Relaxed surfaces of NC21 (P-1)

Miller indices refer to the conventional cell with roughly a = 8.8 Å, b = 13.0 Å, c = 6.1 Å, alpha = 116.8°, beta = 44.3°, gamma = 93.0°. A slab's termination, or an adsorbate's site, needn't be the most stable one. Unless it was free, the lattice is the bulk crystal's, which may come from another functional.

A (001) slab (126 C and 6 N atoms), relaxed in r2SCAN:
132
Lattice="8.8308 0 0 -0.6726 12.9367 0 0 0 20.0708" pbc="T T F"
C 3.753 0.195 6.527
C 7.494 0.391 6.526
C 6.138 0.783 6.525
N 1.031 0.989 6.533
C 8.505 1.359 6.528
C 3.393 1.569 6.526
C 2.041 1.954 6.528
C 5.786 2.152 6.523
C 4.418 2.547 6.523
C 8.162 2.729 6.524
C 6.804 3.129 6.522
C 1.705 3.321 6.525
C 0.345 3.725 6.523
C 4.087 3.918 6.522
C 2.729 4.302 6.522
C 6.466 4.51 6.52
C 5.109 4.903 6.521
C 0.011 5.088 6.521
C 7.48 5.492 6.52
C 2.388 5.681 6.521
C 1.033 6.077 6.521
C 4.77 6.276 6.522
C 3.407 6.665 6.522
C 7.144 6.864 6.521
C 5.789 7.26 6.522
C 0.696 7.449 6.522
C 8.166 7.853 6.522
C 3.068 8.038 6.525
C 1.711 8.431 6.525
C 5.448 8.639 6.525
C 4.09 9.023 6.527
C 7.832 9.217 6.524
C 6.472 9.621 6.525
C 1.373 9.813 6.526
C 0.016 10.213 6.524
C 3.76 10.395 6.529
C 2.392 10.79 6.528
C 6.136 10.987 6.529
C 4.785 11.373 6.53
C -0.327 11.583 6.526
N 7.147 11.953 6.524
C 2.04 12.16 6.529
C 0.684 12.551 6.529
C 4.424 12.748 6.528
C 3.707 0.177 10.037
C 2.35 0.577 10.034
C 6.081 0.769 10.037
C 4.721 1.173 10.037
C 8.463 1.367 10.033
C 7.105 1.751 10.035
C 2.012 1.959 10.033
C 0.655 2.352 10.033
C 4.388 2.536 10.035
C 3.027 2.94 10.034
C 6.765 3.13 10.035
C 5.41 3.525 10.036
C 0.316 3.725 10.035
C 7.784 4.114 10.036
C 2.69 4.313 10.035
C 1.335 4.709 10.035
C 5.073 4.898 10.036
C 3.712 5.302 10.035
C 7.445 5.487 10.038
C 6.088 5.88 10.038
C 0.995 6.088 10.036
C 8.467 6.471 10.038
C 3.378 6.665 10.034
C 2.018 7.069 10.034
C 5.75 7.262 10.037
C 4.392 7.661 10.033
C 8.136 7.843 10.039
C 6.768 8.238 10.038
C 1.682 8.436 10.034
C 0.331 8.821 10.038
C 4.049 9.032 10.032
N 2.693 9.401 10.026
C 6.416 9.608 10.037
C 5.06 10 10.037
C -0.03 10.196 10.036
C 7.457 10.579 10.035
C 2.367 10.776 10.034
C 1.011 11.167 10.033
N 4.734 11.374 10.045
C 3.378 11.744 10.038
C 7.096 11.954 10.033
C 5.745 12.339 10.037
C 0.659 12.537 10.033
C 8.121 12.932 10.032
C 7.403 0.389 13.548
C 2.311 0.579 13.548
C 0.956 0.974 13.55
C 4.693 1.174 13.548
C 3.33 1.562 13.549
C 7.067 1.762 13.55
C 5.712 2.157 13.549
C 8.089 2.751 13.55
C 5.371 3.537 13.549
C 4.013 3.92 13.549
C 7.755 4.114 13.547
C 6.395 4.518 13.546
C 1.296 4.71 13.549
C -0.062 5.11 13.546
C 3.682 5.291 13.548
C 2.314 5.686 13.548
C 6.058 5.884 13.542
C 4.707 6.269 13.545
C 8.426 6.48 13.543
N 7.068 6.849 13.537
C 1.961 7.056 13.546
C 0.606 7.448 13.545
C 4.346 7.644 13.543
C 3.003 8.028 13.543
C 6.743 8.224 13.542
C 5.387 8.616 13.542
N 0.28 8.822 13.547
C 7.754 9.192 13.545
C 2.642 9.402 13.541
C 1.291 9.788 13.542
C 5.035 9.986 13.543
C 3.667 10.381 13.541
C 7.411 10.562 13.547
C 6.053 10.962 13.545
C 0.955 11.155 13.545
C -0.406 11.559 13.547
C 3.337 11.752 13.544
C 1.979 12.136 13.546
C 5.716 12.344 13.546
C 4.359 12.737 13.546
C 8.092 12.922 13.549
C 0.619 2.347 13.55
C 2.991 2.936 13.55
C 1.634 3.329 13.55
